Relaxed structures: Pbcn Rh2O3(100) on I41/a SrWO4(001)

1 cell of Rh2O3(100) on 1 of SrWO4(001), with [001] along [100]; the film is strained by +4.4% and +0.5% in the plane and −1.5% along its normal. The learned potential PET-MAD placed the film on the substrate, for up to three pairs of terminations. DFT then relaxed up to 6 Å on each side of the interface, with the rest of the substrate held and the rest of the film rigid, and the same atoms of each slab alone.

The interface (70 O, 28 Rh, 7 Sr and 7 W atoms), relaxed in r2SCAN+rVV10:
112
Lattice="5.4062 0 0 0 5.4062 0 0 0 60.48" pbc="T T F"
O 4.549 1.18 7.916
O 0.85 4.234 7.915
W 5.401 0.002 8.916
Sr 2.697 2.704 8.867
O 1.288 0.875 9.834
O 4.111 4.533 9.833
O 4.134 1.89 10.822
O 1.267 3.517 10.823
Sr 2.701 0 11.796
W 5.404 2.703 11.784
O 0.777 1.449 12.783
O 4.627 3.958 12.783
O 3.48 1.431 13.783
O 1.926 3.975 13.783
Sr 0 0 14.771
W 2.703 2.703 14.771
O 1.431 1.926 15.759
O 3.975 3.48 15.759
O 3.975 0.777 16.743
O 1.431 4.629 16.743
W 2.703 0 17.732
Sr 0 2.703 17.732
O 1.926 1.272 18.72
O 3.48 4.134 18.72
O 4.629 1.272 19.704
O 0.777 4.134 19.704
W 0 0 20.692
Sr 2.703 2.703 20.692
O 1.272 0.777 21.681
O 4.134 4.629 21.681
O 4.161 1.919 22.694
O 1.242 3.482 22.674
Sr 2.713 5.399 23.636
W 0.011 2.692 23.698
O 0.804 1.417 24.676
O 4.566 3.909 24.698
O 1.836 3.955 25.471
O 3.491 1.329 25.65
W 2.641 2.688 26.452
Sr 0.025 5.345 26.747
O 1.33 2.071 27.479
O 3.83 3.519 27.485
O 4.417 0.682 28.987
O 1.682 5.059 28.994
Rh 0.856 1.476 29.377
Rh 3.529 4.28 29.371
O 5.068 3.13 30.044
O 2.369 2.641 30.055
Rh 3.894 1.546 30.82
Rh 1.178 4.226 30.823
O 0.423 0.733 31.171
O 3.131 5.045 31.167
O 3.128 2.342 32.559
O 0.419 3.427 32.561
Rh 1.202 1.534 32.886
Rh 3.904 4.238 32.882
O 5.107 0.43 33.641
O 2.403 5.344 33.642
Rh 3.607 1.541 34.394
Rh 0.893 4.23 34.391
O 1.657 2.328 34.706
O 4.375 3.448 34.703
O 4.376 0.744 36.132
O 1.656 5.033 36.127
Rh 0.89 1.529 36.443
Rh 3.603 4.245 36.44
O 2.403 2.641 37.195
O 5.099 3.134 37.205
Rh 3.896 1.529 37.963
Rh 1.206 4.241 37.959
O 0.438 0.738 38.275
O 3.126 5.029 38.275
O 3.13 2.326 39.697
O 0.437 3.439 39.695
Rh 1.206 1.537 40.01
Rh 3.897 4.232 40.01
O 5.102 0.43 40.767
O 2.403 5.344 40.775
Rh 3.607 1.541 41.532
Rh 0.893 4.23 41.528
O 1.657 2.328 41.844
O 4.375 3.448 41.841
O 4.376 0.744 43.269
O 1.656 5.033 43.264
Rh 0.89 1.529 43.58
Rh 3.603 4.245 43.577
O 2.403 2.641 44.333
O 5.099 3.134 44.342
Rh 3.896 1.529 45.1
Rh 1.206 4.241 45.097
O 0.438 0.738 45.413
O 3.126 5.029 45.412
O 3.13 2.326 46.834
O 0.437 3.439 46.833
Rh 1.206 1.537 47.148
Rh 3.897 4.232 47.147
O 5.101 0.425 47.902
O 2.397 5.345 47.906
Rh 3.594 1.545 48.659
Rh 0.89 4.224 48.658
O 1.677 2.343 48.988
O 4.38 3.427 48.984
O 4.348 0.736 50.384
O 1.642 5.031 50.386
Rh 0.898 1.561 50.749
Rh 3.601 4.208 50.749
O 2.416 2.629 51.57
O 5.121 3.143 51.57
Rh 3.946 1.433 52.186
Rh 1.244 4.336 52.189
O 0.378 0.706 52.516
O 3.08 5.065 52.515

The strained slab of Pbcn Rh2O3(100) alone (42 O and 28 Rh atoms), relaxed in r2SCAN+rVV10:
70
Lattice="5.4062 0 0 0 5.4062 0 0 0 38.4" pbc="T T F"
O 4.442 0.687 7.474
O 1.738 5.046 7.472
Rh 0.867 1.408 7.805
Rh 3.569 4.325 7.806
O 2.394 2.615 8.433
O 5.097 3.118 8.432
Rh 3.919 1.552 9.238
Rh 1.215 4.183 9.237
O 0.466 0.719 9.601
O 3.166 5.015 9.601
O 3.141 2.34 10.992
O 0.437 3.395 10.989
Rh 1.228 1.523 11.314
Rh 3.929 4.213 11.311
O 5.129 0.414 12.066
O 2.426 5.325 12.069
Rh 3.624 1.524 12.824
Rh 0.91 4.213 12.821
O 1.675 2.311 13.136
O 4.393 3.431 13.133
O 4.394 0.727 14.562
O 1.674 5.016 14.556
Rh 0.907 1.512 14.872
Rh 3.621 4.228 14.869
O 2.42 2.624 15.625
O 5.117 3.117 15.634
Rh 3.913 1.512 16.392
Rh 1.223 4.224 16.389
O 0.456 0.721 16.705
O 3.144 5.012 16.705
O 3.147 2.309 18.127
O 0.455 3.422 18.125
Rh 1.223 1.52 18.44
Rh 3.914 4.215 18.44
O 5.119 0.413 19.197
O 2.421 5.327 19.205
Rh 3.624 1.524 19.961
Rh 0.91 4.213 19.958
O 1.675 2.311 20.273
O 4.393 3.431 20.27
O 4.394 0.727 21.699
O 1.674 5.016 21.694
Rh 0.907 1.512 22.01
Rh 3.621 4.228 22.007
O 2.42 2.624 22.762
O 5.117 3.117 22.772
Rh 3.913 1.512 23.53
Rh 1.223 4.224 23.526
O 0.456 0.721 23.842
O 3.144 5.012 23.842
O 3.147 2.309 25.264
O 0.455 3.422 25.262
Rh 1.223 1.52 25.577
Rh 3.914 4.215 25.577
O 5.119 0.408 26.332
O 2.415 5.328 26.336
Rh 3.612 1.528 27.088
Rh 0.908 4.207 27.088
O 1.695 2.326 27.418
O 4.397 3.41 27.414
O 4.365 0.719 28.813
O 1.66 5.014 28.815
Rh 0.915 1.544 29.179
Rh 3.618 4.191 29.178
O 2.434 2.612 30
O 5.138 3.126 30
Rh 3.964 1.415 30.615
Rh 1.262 4.319 30.619
O 0.396 0.689 30.946
O 3.098 5.048 30.945
